Relaxed point defects in Li2Sn2Cd29Te32 (P-4m2)

Each is one defect in a periodic cell, named by the atoms that it adds and removes. Nearby atoms may have rearranged, and its site needn't be the most stable one. Unless it was free, the lattice is the bulk crystal's, which may come from another functional.

One interstitial H atom (Cd58HLi4Sn4Te64, charge +1), loosely relaxed in r2SCAN:
131
Lattice="0 0 13.1955 18.66 0 0 0 18.66 0" pbc="T T T"
Cd 4.648 4.689 0.009
Sn 0.021 9.323 0.002
Cd 4.728 9.33 0.001
Cd 4.65 13.973 0.011
Sn 9.129 0.004 0.142
Te 11.684 0 1.55
Te 2.17 0.003 1.642
Te 16.328 0.002 1.637
Te 2.325 4.647 1.615
Te 16.33 4.647 1.596
Te 7.001 4.701 1.605
Te 11.681 4.7 1.611
Te 11.635 9.33 1.648
Te 7.005 13.95 1.607
Te 2.326 14.024 1.615
Te 11.682 13.959 1.613
Te 16.33 14.018 1.599
Te 7.038 9.327 1.653
Te 16.157 9.337 1.74
Te 2.533 9.337 1.793
Te 6.357 18.656 2.086
H 4.966 18.646 3.058
Cd 11.7 2.368 3.213
Cd 11.703 16.291 3.214
Li 18.578 0.002 3.285
Cd 2.308 2.355 3.298
Cd 16.302 2.357 3.275
Cd 2.416 6.936 3.306
Cd 16.258 6.941 3.269
Cd 7.012 7.009 3.301
Cd 11.651 7.01 3.296
Cd 7.012 11.641 3.303
Cd 11.653 11.648 3.296
Cd 2.417 11.737 3.306
Cd 16.259 11.728 3.278
Cd 2.311 16.315 3.302
Cd 16.305 16.308 3.277
Cd 6.915 2.556 3.422
Cd 6.92 16.093 3.423
Te 9.354 2.5 4.827
Te 18.656 6.832 4.796
Te 18.658 11.831 4.802
Te 9.356 16.152 4.826
Te 13.971 2.318 4.918
Te 18.632 2.25 4.941
Te 9.331 7.021 4.947
Te 9.332 11.635 4.948
Te 13.973 16.339 4.921
Te 18.635 16.413 4.944
Te 4.592 2.388 5.04
Te 4.715 6.977 4.985
Te 13.963 6.982 4.952
Te 4.715 11.683 4.986
Te 13.962 11.678 4.956
Te 4.596 16.268 5.042
Li 0.001 0.002 6.587
Cd 4.589 -0.001 6.611
Cd 14.083 -0.001 6.571
Cd 13.95 4.645 6.565
Cd 18.647 4.614 6.55
Cd 9.329 4.729 6.614
Sn 0.022 9.328 6.583
Cd 4.745 9.33 6.596
Cd 9.328 9.328 6.603
Cd 13.921 9.328 6.574
Cd 9.33 13.925 6.616
Cd 13.949 14.014 6.571
Cd 18.647 14.05 6.555
Sn 9.322 18.654 6.603
Cd 4.676 4.699 6.681
Cd 4.676 13.96 6.686
Te 2.249 -0.001 8.236
Te 16.411 0.001 8.22
Te 16.299 4.635 8.164
Te 2.307 4.653 8.218
Te 2.307 14.006 8.222
Te 16.3 14.024 8.169
Te 11.853 0 8.329
Te 7.024 4.652 8.292
Te 11.653 4.671 8.251
Te 7.04 9.334 8.273
Te 11.63 9.329 8.254
Te 16.154 9.331 8.319
Te 7.027 14.012 8.296
Te 11.652 13.99 8.257
Te 6.814 0.005 8.377
Te 2.527 9.332 8.365
Cd 16.247 6.93 9.839
Cd 16.253 11.728 9.844
Li 18.653 -0.001 9.89
Cd 2.333 2.346 9.872
Cd 11.791 2.359 9.887
Cd 16.355 2.352 9.856
Cd 2.384 6.944 9.895
Cd 7.007 7.007 9.908
Cd 11.651 7.006 9.894
Cd 2.382 11.714 9.899
Cd 7.008 11.658 9.911
Cd 11.652 11.651 9.895
Cd 2.331 16.312 9.876
Cd 11.786 16.303 9.894
Cd 16.353 16.309 9.856
Cd 6.986 2.349 9.959
Cd 6.984 16.319 9.957
Te 18.627 6.836 11.391
Te 18.631 11.816 11.405
Te 0.007 2.251 11.539
Te 9.415 2.281 11.528
Te 9.332 6.988 11.549
Te 13.969 6.999 11.539
Te 9.333 11.672 11.549
Te 13.971 11.66 11.538
Te 0.004 16.409 11.541
Te 9.409 16.381 11.531
Te 4.644 2.365 11.564
Te 14.06 2.363 11.557
Te 4.688 6.996 11.561
Te 4.688 11.665 11.561
Te 4.643 16.297 11.566
Te 14.061 16.295 11.559
Cd 4.419 0.001 13.077
Cd 14.056 0 13.112
Cd 0.001 4.617 13.148
Li 18.582 0.002 13.188
Cd 9.353 4.66 13.185
Cd 14.006 4.694 13.178
Cd 9.337 9.33 13.189
Cd 13.935 9.33 13.174
Cd 0 14.045 13.153
Cd 9.355 13.999 13.186
Cd 14.007 13.965 13.18

One interstitial H atom (Cd58HLi4Sn4Te64, charge -1), relaxed in r2SCAN:
131
Lattice="0 0 13.1955 18.66 0 0 0 18.66 0" pbc="T T T"
Li 0.001 0.001 0.007
Cd 4.592 0 0.019
Cd 14.068 0.001 0.013
Cd 4.685 4.665 0.035
Cd 9.33 4.735 0.015
Cd 9.329 13.924 0.013
Cd 4.686 13.995 0.036
Sn 9.338 18.657 0.028
Cd 9.258 9.33 0.082
Cd 14.003 9.331 0.091
Te 6.844 9.331 1.499
Te 16.41 0.001 1.649
Te 2.334 4.642 1.63
Te 11.679 4.701 1.637
Te 16.322 4.661 1.63
Te 16.334 9.334 1.615
Te 2.335 14.02 1.629
Te 11.677 13.959 1.637
Te 16.319 14 1.631
Te 2.25 0.002 1.656
Te 7.004 4.705 1.662
Te 11.624 9.33 1.653
Te 7.006 13.956 1.663
Te 6.811 0.001 1.782
Te 11.858 0.002 1.788
Te 2.71 9.333 2.12
Cd 16.233 7.049 3.214
Cd 6.971 7.113 3.238
Cd 6.969 11.547 3.238
Cd 16.232 11.613 3.219
Li 18.656 0.001 3.304
Cd 2.343 2.343 3.305
Cd 6.938 2.398 3.31
Cd 11.745 2.405 3.306
Cd 16.325 2.356 3.288
Cd 11.645 7.022 3.307
Cd 11.643 11.637 3.307
Cd 2.342 16.319 3.304
Cd 6.936 16.264 3.31
Cd 11.745 16.255 3.305
Cd 16.325 16.305 3.288
Cd 2.36 6.859 3.412
Cd 2.356 11.805 3.416
Te 9.344 2.489 4.834
Te 18.582 6.787 4.843
Te 9.343 16.167 4.831
Te 18.657 2.24 4.949
Te 9.297 7.036 4.916
Te 9.295 11.621 4.916
Te 18.581 11.871 4.851
Te 18.657 16.421 4.949
Te 4.648 2.33 4.986
Te 14.033 2.341 4.986
Te 4.724 6.963 5.008
Te 13.97 7 4.952
Te 4.721 11.699 5.008
Te 13.967 11.66 4.952
Te 4.646 16.33 4.987
Te 14.033 16.32 4.988
Li 0.001 0.001 6.601
Cd 4.596 0 6.621
Cd 14.076 0.001 6.613
Cd 18.64 4.579 6.595
Cd 4.713 4.651 6.62
Cd 9.336 4.735 6.582
Cd 13.997 4.686 6.59
Sn 0.051 9.326 6.577
Cd 4.709 9.33 6.6
Cd 9.341 9.329 6.591
Cd 13.956 9.33 6.591
Cd 9.335 13.923 6.581
Cd 4.713 14.01 6.622
Cd 13.995 13.975 6.591
Cd 18.638 14.084 6.598
Sn 9.332 18.657 6.622
Te 2.345 4.601 8.18
Te 16.309 4.635 8.232
Te 11.671 4.704 8.226
Te 11.669 13.957 8.227
Te 16.306 14.028 8.232
Te 2.345 14.06 8.181
Te 2.249 0 8.251
Te 16.416 0.001 8.255
Te 7.028 4.67 8.251
Te 7.039 9.331 8.253
Te 11.646 9.33 8.25
Te 16.207 9.332 8.334
Te 7.029 13.992 8.252
Te 6.81 0.002 8.393
Te 11.855 0.002 8.379
Te 2.522 9.332 8.399
Li 0.006 0 9.913
Cd 2.339 2.342 9.902
Cd 16.325 2.34 9.911
Cd 6.936 2.387 9.937
Cd 11.736 2.407 9.902
Cd 2.407 6.884 9.873
Cd 16.274 6.948 9.901
Cd 7.061 7.006 9.893
Cd 11.674 7.014 9.91
Cd 11.674 11.646 9.91
Cd 7.06 11.654 9.892
Cd 16.275 11.715 9.902
Cd 2.405 11.777 9.876
Cd 2.337 16.317 9.902
Cd 6.934 16.276 9.936
Cd 11.736 16.256 9.901
Cd 16.324 16.322 9.912
Te 9.345 2.498 11.448
Te 0.016 6.789 11.386
Te 0.016 11.869 11.392
Te 9.343 16.16 11.444
Te 4.728 6.911 11.513
Te 4.728 11.749 11.512
Te 0.004 2.247 11.563
Te 4.634 2.338 11.596
Te 14.022 2.344 11.588
Te 9.357 7.043 11.56
Te 13.978 7.018 11.571
Te 9.357 11.616 11.559
Te 13.978 11.643 11.569
Te 4.632 16.322 11.597
Te 14.021 16.317 11.59
Te 0.002 16.414 11.564
H 2.277 9.33 12.002
Cd 4.213 9.33 12.914
Sn 0.658 9.326 13.005
Cd 18.65 4.617 13.183
Cd 14.006 4.692 13.192
Cd 14.005 13.968 13.193
Cd 18.648 14.045 13.186

One interstitial H atom (Cd58HLi4Sn4Te64, atomic moments summing to 0.6 μB), loosely relaxed in r2SCAN:
131
Lattice="0 0 13.1955 18.66 0 0 0 18.66 0" pbc="T T T"
Li 0.001 0 0.012
Cd 4.601 0 0.037
Cd 14.061 0 0.034
Cd 4.689 4.667 0.012
Cd 9.337 4.726 0.021
Cd 13.992 4.672 0.001
Cd 4.696 9.33 0.012
Cd 9.362 9.33 0.013
Cd 9.334 13.932 0.016
Cd 4.687 13.993 0.009
Cd 13.991 13.988 -0.001
Sn 9.339 18.652 0.018
Cd 18.638 4.573 0.056
Cd 14.072 9.331 0.085
Cd 18.636 14.091 0.056
Te 16.486 9.329 1.524
Te 2.348 4.626 1.627
Te 16.303 4.645 1.649
Te 11.676 4.695 1.648
Te 2.347 14.035 1.626
Te 11.672 13.968 1.643
Te 16.299 14.014 1.648
Te 2.249 0.001 1.663
Te 16.413 0 1.66
Te 7 4.691 1.654
Te 7.034 9.331 1.65
Te 11.686 9.332 1.65
Te 6.998 13.972 1.652
Te 6.821 0.004 1.796
Te 11.847 0.004 1.801
Te 2.488 9.331 1.836
Cd 16.283 7.065 3.177
Cd 16.284 11.593 3.175
Li 18.656 0 3.311
Cd 2.344 2.333 3.324
Cd 16.317 2.341 3.317
Cd 6.937 2.397 3.332
Cd 11.736 2.404 3.326
Cd 2.354 6.884 3.337
Cd 7.009 7.018 3.302
Cd 11.664 7.02 3.304
Cd 7.009 11.645 3.3
Cd 11.663 11.646 3.301
Cd 2.353 11.776 3.339
Cd 2.342 16.328 3.323
Cd 6.931 16.269 3.326
Cd 11.737 16.26 3.32
Cd 16.316 16.318 3.316
Te 18.615 6.8 4.824
Te 18.614 11.857 4.825
Te 9.334 16.152 4.843
Te 9.337 2.503 4.857
Te 9.334 7.029 4.945
Te 14.013 7.014 4.917
Te 9.334 11.629 4.942
Te 14.013 11.646 4.914
Te -0.001 2.247 4.968
Te 4.641 2.34 5.005
Te 14.026 2.341 5.004
Te 4.685 6.998 4.96
Te 4.686 11.661 4.959
Te 4.638 16.324 5.005
Te 14.024 16.321 5.003
Te 18.658 16.413 4.966
Li 0.001 0 6.612
Cd 4.598 0.001 6.636
Cd 14.066 0.001 6.629
Cd 18.655 4.595 6.598
Cd 4.675 4.682 6.609
Cd 9.335 4.735 6.616
Cd 14.01 4.708 6.576
Sn 0.013 9.328 6.566
Cd 4.714 9.33 6.606
Cd 9.328 9.33 6.605
Cd 13.927 9.33 6.567
Cd 9.335 13.926 6.61
Cd 4.674 13.979 6.605
Cd 14.009 13.953 6.572
Cd 18.654 14.066 6.597
Sn 9.333 18.653 6.625
Te 2.339 4.639 8.221
Te 16.321 4.646 8.235
Te 6.994 4.695 8.247
Te 11.689 4.706 8.225
Te 2.339 14.022 8.218
Te 6.995 13.964 8.242
Te 11.688 13.954 8.22
Te 16.319 14.017 8.233
Te 2.246 0 8.26
Te 16.415 0.001 8.259
Te 7.021 9.331 8.261
Te 11.639 9.331 8.251
Te 16.163 9.332 8.339
Te 6.814 0.002 8.396
Te 11.85 0.002 8.392
Te 2.492 9.332 8.367
Li 0.001 0.001 9.913
Cd 2.346 2.342 9.907
Cd 16.315 2.34 9.912
Cd 6.934 2.4 9.923
Cd 11.736 2.409 9.903
Cd 2.388 6.937 9.909
Cd 7.001 7.01 9.913
Cd 11.651 7.012 9.902
Cd 16.198 6.954 9.893
Cd 11.65 11.649 9.901
Cd 2.387 11.725 9.909
Cd 7 11.651 9.911
Cd 16.198 11.708 9.891
Cd 11.737 16.25 9.899
Cd 2.343 16.317 9.906
Cd 6.928 16.261 9.916
Cd 16.313 16.322 9.911
Te 9.339 2.505 11.44
Te 18.622 6.782 11.429
Te 18.621 11.881 11.428
Te 9.336 16.146 11.428
Te 9.329 7.027 11.548
Te 9.328 11.633 11.546
Te 0.003 2.262 11.561
Te 4.638 2.334 11.596
Te 14.02 2.333 11.593
Te 4.689 6.985 11.579
Te 13.944 7.009 11.591
Te 4.689 11.674 11.577
Te 13.944 11.651 11.589
Te 4.635 16.326 11.596
Te 14.02 16.327 11.593
Te 0 16.4 11.559
H 2.138 9.334 11.689
Sn 0.671 9.331 12.723
